Relaxed structures from a DFT study of HF adsorbed on Mo/N-terminated β-Mo2N(001)

They can include metastable forms and reference structures, such as a clean host or a free molecule. Learned potentials proposed many of the starting structures, and made any amorphous part.

A slab (FHMo72N36), relaxed in rev-vdW-DF2 with the first 72 atoms held:
110
Lattice="12.0037 0 0 -3.0009 9.0027 0 0 0 25" pbc="T T F"
Mo 1.511 1.5 6
Mo 7.512 1.5 6
Mo -1.49 4.501 6
Mo 4.511 4.501 6
Mo 1.51 7.502 6
Mo 7.512 7.502 6
N 0.01 0 6.094
N 6.012 0 6.094
N 3.011 3.001 6.094
N 9.013 3.001 6.094
N 0.01 6.002 6.094
N 6.012 6.002 6.094
Mo 4.511 1.5 6.188
Mo 10.513 1.5 6.188
Mo 1.511 4.501 6.188
Mo 7.512 4.501 6.188
Mo -1.49 7.502 6.188
Mo 4.511 7.502 6.188
Mo 3.011 0 7.997
Mo 9.013 0 7.997
Mo 0.01 3.001 7.997
Mo 6.012 3.001 7.997
Mo 3.011 6.002 7.997
Mo 9.013 6.002 7.997
N 1.511 1.5 8.091
N 7.512 1.5 8.091
N -1.49 4.501 8.091
N 4.511 4.501 8.091
N 1.51 7.502 8.091
N 7.512 7.502 8.091
Mo 0.01 0 8.185
Mo 6.012 0 8.185
Mo 3.011 3.001 8.185
Mo 9.013 3.001 8.185
Mo 0.01 6.002 8.185
Mo 6.012 6.002 8.185
Mo 4.511 1.5 9.993
Mo 10.513 1.5 9.993
Mo 1.511 4.501 9.993
Mo 7.512 4.501 9.993
Mo -1.49 7.502 9.993
Mo 4.511 7.502 9.993
N 3.011 0 10.088
N 9.013 0 10.088
N 0.01 3.001 10.088
N 6.012 3.001 10.088
N 3.011 6.002 10.088
N 9.013 6.002 10.088
Mo 1.511 1.5 10.182
Mo 7.512 1.5 10.182
Mo -1.49 4.501 10.182
Mo 4.511 4.501 10.182
Mo 1.51 7.502 10.182
Mo 7.512 7.502 10.182
Mo 0.01 0 11.99
Mo 6.012 0 11.99
Mo 3.011 3.001 11.99
Mo 9.013 3.001 11.99
Mo 0.01 6.002 11.99
Mo 6.012 6.002 11.99
N 4.511 1.5 12.084
N 10.513 1.5 12.084
N 1.511 4.501 12.084
N 7.512 4.501 12.084
N -1.49 7.502 12.084
N 4.511 7.502 12.084
Mo 3.011 0 12.178
Mo 9.013 0 12.178
Mo 0.01 3.001 12.178
Mo 6.012 3.001 12.178
Mo 3.011 6.002 12.178
Mo 9.013 6.002 12.178
N 3.014 2.997 14.043
N 0.005 0.003 14.059
N 6.011 0 14.062
Mo 1.514 1.508 14.149
N 9.011 3.003 14.061
Mo 4.505 4.498 14.146
N 0.007 6.004 14.07
N 6.012 6.003 14.06
Mo 7.509 1.501 14.164
Mo -1.493 4.511 14.162
Mo 1.501 7.506 14.162
Mo 7.507 7.506 14.164
Mo 4.505 1.503 14.271
Mo 10.505 1.497 14.261
Mo 1.513 4.496 14.26
Mo 7.51 4.501 14.264
Mo -1.489 7.507 14.264
Mo 4.518 7.51 14.262
Mo 9.008 0.006 15.981
Mo -0.001 3.002 15.975
Mo 6.015 3.007 15.977
Mo 3.01 6.011 15.973
Mo 9.017 6.002 15.98
Mo 0.004 8.991 15.98
Mo 6.014 0.007 16.058
Mo 2.994 3.014 16.073
Mo 9.006 3 16.058
Mo 0.041 5.97 16.077
Mo 6.023 6.015 16.056
Mo 9.006 8.988 16.055
N 1.504 1.492 16.289
N 7.511 1.502 16.333
N -1.501 4.502 16.321
N 4.52 4.506 16.286
N 1.513 7.511 16.32
N 7.509 7.507 16.335
H 1.78 4.227 17.861
F 2.407 3.606 18.312

A slab (FHMo72N36), relaxed in rev-vdW-DF2 with the first 72 atoms held:
110
Lattice="12.0037 0 0 -3.0009 9.0027 0 0 0 25" pbc="T T F"
Mo 1.511 1.5 6
Mo 7.512 1.5 6
Mo -1.49 4.501 6
Mo 4.511 4.501 6
Mo 1.51 7.502 6
Mo 7.512 7.502 6
N 0.01 0 6.094
N 6.012 0 6.094
N 3.011 3.001 6.094
N 9.013 3.001 6.094
N 0.01 6.002 6.094
N 6.012 6.002 6.094
Mo 4.511 1.5 6.188
Mo 10.513 1.5 6.188
Mo 1.511 4.501 6.188
Mo 7.512 4.501 6.188
Mo -1.49 7.502 6.188
Mo 4.511 7.502 6.188
Mo 3.011 0 7.997
Mo 9.013 0 7.997
Mo 0.01 3.001 7.997
Mo 6.012 3.001 7.997
Mo 3.011 6.002 7.997
Mo 9.013 6.002 7.997
N 1.511 1.5 8.091
N 7.512 1.5 8.091
N -1.49 4.501 8.091
N 4.511 4.501 8.091
N 1.51 7.502 8.091
N 7.512 7.502 8.091
Mo 0.01 0 8.185
Mo 6.012 0 8.185
Mo 3.011 3.001 8.185
Mo 9.013 3.001 8.185
Mo 0.01 6.002 8.185
Mo 6.012 6.002 8.185
Mo 4.511 1.5 9.993
Mo 10.513 1.5 9.993
Mo 1.511 4.501 9.993
Mo 7.512 4.501 9.993
Mo -1.49 7.502 9.993
Mo 4.511 7.502 9.993
N 3.011 0 10.088
N 9.013 0 10.088
N 0.01 3.001 10.088
N 6.012 3.001 10.088
N 3.011 6.002 10.088
N 9.013 6.002 10.088
Mo 1.511 1.5 10.182
Mo 7.512 1.5 10.182
Mo -1.49 4.501 10.182
Mo 4.511 4.501 10.182
Mo 1.51 7.502 10.182
Mo 7.512 7.502 10.182
Mo 0.01 0 11.99
Mo 6.012 0 11.99
Mo 3.011 3.001 11.99
Mo 9.013 3.001 11.99
Mo 0.01 6.002 11.99
Mo 6.012 6.002 11.99
N 4.511 1.5 12.084
N 10.513 1.5 12.084
N 1.511 4.501 12.084
N 7.512 4.501 12.084
N -1.49 7.502 12.084
N 4.511 7.502 12.084
Mo 3.011 0 12.178
Mo 9.013 0 12.178
Mo 0.01 3.001 12.178
Mo 6.012 3.001 12.178
Mo 3.011 6.002 12.178
Mo 9.013 6.002 12.178
N 0.006 0.005 14.044
N 6.013 -0.001 14.061
Mo 1.508 1.494 14.149
N 3.015 3 14.059
N 9.013 3.002 14.062
N 0.012 6 14.07
N 6.011 6.002 14.06
Mo 7.519 7.506 14.147
Mo 7.515 1.5 14.164
Mo -1.481 4.498 14.161
Mo 4.516 4.498 14.164
Mo 1.512 7.494 14.161
Mo 4.519 1.505 14.261
Mo 10.519 1.499 14.271
Mo 1.509 4.498 14.264
Mo 7.505 4.494 14.262
Mo -1.494 7.508 14.261
Mo 4.513 7.503 14.264
Mo 3.022 -0.001 15.974
Mo 0.016 3.013 15.98
Mo 6.016 2.996 15.981
Mo 3.006 6.002 15.98
Mo 9.013 5.993 15.973
Mo 6.008 8.998 15.977
Mo 6.019 0.001 16.058
Mo 3.019 3.015 16.055
Mo 9.011 2.994 16.058
Mo -0.02 6.033 16.076
Mo 6.002 5.989 16.056
Mo -2.974 8.989 16.074
N 1.517 1.509 16.289
N 7.513 1.5 16.333
N -1.493 4.493 16.321
N 4.514 4.498 16.336
N 1.521 7.502 16.32
N 7.503 7.498 16.287
H -1.766 7.773 17.86
F -2.388 8.395 18.314

A slab (FHMo72N36), relaxed in rev-vdW-DF2 with the first 72 atoms held:
110
Lattice="12.0037 0 0 -3.0009 9.0027 0 0 0 25" pbc="T T F"
Mo 1.511 1.5 6
Mo 7.512 1.5 6
Mo -1.49 4.501 6
Mo 4.511 4.501 6
Mo 1.51 7.502 6
Mo 7.512 7.502 6
N 0.01 0 6.094
N 6.012 0 6.094
N 3.011 3.001 6.094
N 9.013 3.001 6.094
N 0.01 6.002 6.094
N 6.012 6.002 6.094
Mo 4.511 1.5 6.188
Mo 10.513 1.5 6.188
Mo 1.511 4.501 6.188
Mo 7.512 4.501 6.188
Mo -1.49 7.502 6.188
Mo 4.511 7.502 6.188
Mo 3.011 0 7.997
Mo 9.013 0 7.997
Mo 0.01 3.001 7.997
Mo 6.012 3.001 7.997
Mo 3.011 6.002 7.997
Mo 9.013 6.002 7.997
N 1.511 1.5 8.091
N 7.512 1.5 8.091
N -1.49 4.501 8.091
N 4.511 4.501 8.091
N 1.51 7.502 8.091
N 7.512 7.502 8.091
Mo 0.01 0 8.185
Mo 6.012 0 8.185
Mo 3.011 3.001 8.185
Mo 9.013 3.001 8.185
Mo 0.01 6.002 8.185
Mo 6.012 6.002 8.185
Mo 4.511 1.5 9.993
Mo 10.513 1.5 9.993
Mo 1.511 4.501 9.993
Mo 7.512 4.501 9.993
Mo -1.49 7.502 9.993
Mo 4.511 7.502 9.993
N 3.011 0 10.088
N 9.013 0 10.088
N 0.01 3.001 10.088
N 6.012 3.001 10.088
N 3.011 6.002 10.088
N 9.013 6.002 10.088
Mo 1.511 1.5 10.182
Mo 7.512 1.5 10.182
Mo -1.49 4.501 10.182
Mo 4.511 4.501 10.182
Mo 1.51 7.502 10.182
Mo 7.512 7.502 10.182
Mo 0.01 0 11.99
Mo 6.012 0 11.99
Mo 3.011 3.001 11.99
Mo 9.013 3.001 11.99
Mo 0.01 6.002 11.99
Mo 6.012 6.002 11.99
N 4.511 1.5 12.084
N 10.513 1.5 12.084
N 1.511 4.501 12.084
N 7.512 4.501 12.084
N -1.49 7.502 12.084
N 4.511 7.502 12.084
Mo 3.011 0 12.178
Mo 9.013 0 12.178
Mo 0.01 3.001 12.178
Mo 6.012 3.001 12.178
Mo 3.011 6.002 12.178
Mo 9.013 6.002 12.178
N 0.012 0.001 14.059
N 6.012 0.002 14.062
N 3.011 3.003 14.061
N 9.014 3.001 14.059
N 0.014 5.999 14.061
N 6.01 6.004 14.061
Mo 1.508 1.503 14.164
Mo 7.513 1.499 14.158
Mo -1.487 4.497 14.164
Mo 4.509 4.504 14.162
Mo 1.514 7.499 14.159
Mo 7.51 7.506 14.154
Mo 4.51 1.499 14.265
Mo 10.512 1.499 14.263
Mo 1.516 4.505 14.269
Mo 7.511 4.504 14.261
Mo -1.491 7.498 14.262
Mo 4.505 7.497 14.265
Mo 9.035 0.025 16
Mo 0.001 2.989 16.002
Mo 6.013 3.006 15.981
Mo 3.011 6.002 15.981
Mo 9.011 6.002 15.98
Mo 0.012 8.999 15.98
Mo 3.024 3 16.057
Mo 8.997 2.988 16.058
Mo 0.006 6.016 16.056
Mo 6.011 5.997 16.058
Mo 3.008 9.001 16.059
Mo 9.001 8.986 16.058
N 1.522 1.488 16.305
N 7.498 1.498 16.322
N -1.5 4.51 16.305
N 4.511 4.502 16.334
N 1.514 7.498 16.331
N 7.504 7.494 16.319
H 10.9 1.885 17.929
F -0.471 2.517 18.336

A slab (FHMo72N36), relaxed in rev-vdW-DF2 with the first 72 atoms held:
110
Lattice="12.0037 0 0 -3.0009 9.0027 0 0 0 25" pbc="T T F"
Mo 1.511 1.5 6
Mo 7.512 1.5 6
Mo -1.49 4.501 6
Mo 4.511 4.501 6
Mo 1.51 7.502 6
Mo 7.512 7.502 6
N 0.01 0 6.094
N 6.012 0 6.094
N 3.011 3.001 6.094
N 9.013 3.001 6.094
N 0.01 6.002 6.094
N 6.012 6.002 6.094
Mo 4.511 1.5 6.188
Mo 10.513 1.5 6.188
Mo 1.511 4.501 6.188
Mo 7.512 4.501 6.188
Mo -1.49 7.502 6.188
Mo 4.511 7.502 6.188
Mo 3.011 0 7.997
Mo 9.013 0 7.997
Mo 0.01 3.001 7.997
Mo 6.012 3.001 7.997
Mo 3.011 6.002 7.997
Mo 9.013 6.002 7.997
N 1.511 1.5 8.091
N 7.512 1.5 8.091
N -1.49 4.501 8.091
N 4.511 4.501 8.091
N 1.51 7.502 8.091
N 7.512 7.502 8.091
Mo 0.01 0 8.185
Mo 6.012 0 8.185
Mo 3.011 3.001 8.185
Mo 9.013 3.001 8.185
Mo 0.01 6.002 8.185
Mo 6.012 6.002 8.185
Mo 4.511 1.5 9.993
Mo 10.513 1.5 9.993
Mo 1.511 4.501 9.993
Mo 7.512 4.501 9.993
Mo -1.49 7.502 9.993
Mo 4.511 7.502 9.993
N 3.011 0 10.088
N 9.013 0 10.088
N 0.01 3.001 10.088
N 6.012 3.001 10.088
N 3.011 6.002 10.088
N 9.013 6.002 10.088
Mo 1.511 1.5 10.182
Mo 7.512 1.5 10.182
Mo -1.49 4.501 10.182
Mo 4.511 4.501 10.182
Mo 1.51 7.502 10.182
Mo 7.512 7.502 10.182
Mo 0.01 0 11.99
Mo 6.012 0 11.99
Mo 3.011 3.001 11.99
Mo 9.013 3.001 11.99
Mo 0.01 6.002 11.99
Mo 6.012 6.002 11.99
N 4.511 1.5 12.084
N 10.513 1.5 12.084
N 1.511 4.501 12.084
N 7.512 4.501 12.084
N -1.49 7.502 12.084
N 4.511 7.502 12.084
Mo 3.011 0 12.178
Mo 9.013 0 12.178
Mo 0.01 3.001 12.178
Mo 6.012 3.001 12.178
Mo 3.011 6.002 12.178
Mo 9.013 6.002 12.178
N 9.011 2.999 14.045
N 0.008 0.001 14.063
N 6.014 0.003 14.063
N 3.009 3 14.061
N 0.01 6.002 14.065
N 6.013 5.999 14.061
Mo 1.507 1.501 14.162
Mo 7.515 1.503 14.169
Mo -1.497 4.495 14.164
Mo 4.512 4.503 14.158
Mo 1.513 7.505 14.164
Mo 7.514 7.5 14.159
Mo 4.513 1.501 14.264
Mo 10.512 1.508 14.272
Mo 1.507 4.499 14.265
Mo 7.518 4.498 14.272
Mo -1.492 7.5 14.266
Mo 4.51 7.502 14.265
Mo 3.007 0.002 15.98
Mo 0.023 3.008 15.978
Mo 5.993 2.993 15.974
Mo 3.011 5.996 15.98
Mo 9.017 6.016 15.976
Mo 6.007 8.984 15.973
Mo 0.012 0.003 16.059
Mo 3.016 3 16.059
Mo 9.029 3.018 16.074
Mo 0.018 6.011 16.061
Mo 6.009 6.004 16.058
Mo 3 8.99 16.064
N 1.511 1.503 16.329
N 7.51 1.497 16.344
N -1.48 4.513 16.319
N 4.512 4.503 16.325
N 1.507 7.5 16.332
N 7.514 7.502 16.328
H 8.084 2.071 18.152
F 8.738 2.723 18.43

A slab (FHMo72N36), relaxed in rev-vdW-DF2 with the first 72 atoms held:
110
Lattice="12.0037 0 0 -3.0009 9.0027 0 0 0 25" pbc="T T F"
Mo 1.511 1.5 6
Mo 7.512 1.5 6
Mo -1.49 4.501 6
Mo 4.511 4.501 6
Mo 1.51 7.502 6
Mo 7.512 7.502 6
N 0.01 0 6.094
N 6.012 0 6.094
N 3.011 3.001 6.094
N 9.013 3.001 6.094
N 0.01 6.002 6.094
N 6.012 6.002 6.094
Mo 4.511 1.5 6.188
Mo 10.513 1.5 6.188
Mo 1.511 4.501 6.188
Mo 7.512 4.501 6.188
Mo -1.49 7.502 6.188
Mo 4.511 7.502 6.188
Mo 3.011 0 7.997
Mo 9.013 0 7.997
Mo 0.01 3.001 7.997
Mo 6.012 3.001 7.997
Mo 3.011 6.002 7.997
Mo 9.013 6.002 7.997
N 1.511 1.5 8.091
N 7.512 1.5 8.091
N -1.49 4.501 8.091
N 4.511 4.501 8.091
N 1.51 7.502 8.091
N 7.512 7.502 8.091
Mo 0.01 0 8.185
Mo 6.012 0 8.185
Mo 3.011 3.001 8.185
Mo 9.013 3.001 8.185
Mo 0.01 6.002 8.185
Mo 6.012 6.002 8.185
Mo 4.511 1.5 9.993
Mo 10.513 1.5 9.993
Mo 1.511 4.501 9.993
Mo 7.512 4.501 9.993
Mo -1.49 7.502 9.993
Mo 4.511 7.502 9.993
N 3.011 0 10.088
N 9.013 0 10.088
N 0.01 3.001 10.088
N 6.012 3.001 10.088
N 3.011 6.002 10.088
N 9.013 6.002 10.088
Mo 1.511 1.5 10.182
Mo 7.512 1.5 10.182
Mo -1.49 4.501 10.182
Mo 4.511 4.501 10.182
Mo 1.51 7.502 10.182
Mo 7.512 7.502 10.182
Mo 0.01 0 11.99
Mo 6.012 0 11.99
Mo 3.011 3.001 11.99
Mo 9.013 3.001 11.99
Mo 0.01 6.002 11.99
Mo 6.012 6.002 11.99
N 4.511 1.5 12.084
N 10.513 1.5 12.084
N 1.511 4.501 12.084
N 7.512 4.501 12.084
N -1.49 7.502 12.084
N 4.511 7.502 12.084
Mo 3.011 0 12.178
Mo 9.013 0 12.178
Mo 0.01 3.001 12.178
Mo 6.012 3.001 12.178
Mo 3.011 6.002 12.178
Mo 9.013 6.002 12.178
N 6.013 0 14.063
N 3.011 3.001 14.062
N 9.015 3.003 14.062
N 0.008 6.004 14.061
N 6.019 6.002 14.063
N -2.993 8.996 14.064
Mo 1.512 1.497 14.156
Mo 7.512 1.5 14.158
Mo -1.49 4.501 14.17
Mo 4.513 4.5 14.159
Mo 1.511 7.504 14.16
Mo 7.522 7.492 14.193
Mo 4.51 1.501 14.266
Mo 10.514 1.502 14.265
Mo 1.509 4.502 14.263
Mo 7.509 4.499 14.269
Mo -1.488 7.507 14.27
Mo 4.51 7.502 14.264
Mo 3.011 0 15.979
Mo 9.004 0.004 15.987
Mo 0.013 3.003 15.981
Mo 6.012 3.002 15.979
Mo 3.01 6.002 15.98
Mo 9.023 5.992 15.989
Mo 0.009 0.039 16.059
Mo 3.007 3.007 16.06
Mo 9.014 2.982 16.057
Mo 0.027 6.002 16.056
Mo 5.974 6.002 16.058
Mo 3.012 9 16.061
N 1.52 1.505 16.329
N 7.505 1.503 16.328
N -1.48 4.491 16.326
N 4.503 4.496 16.332
N 1.514 7.503 16.33
N 7.501 7.513 16.368
H 8.103 6.912 18.054
F 8.752 6.266 18.37
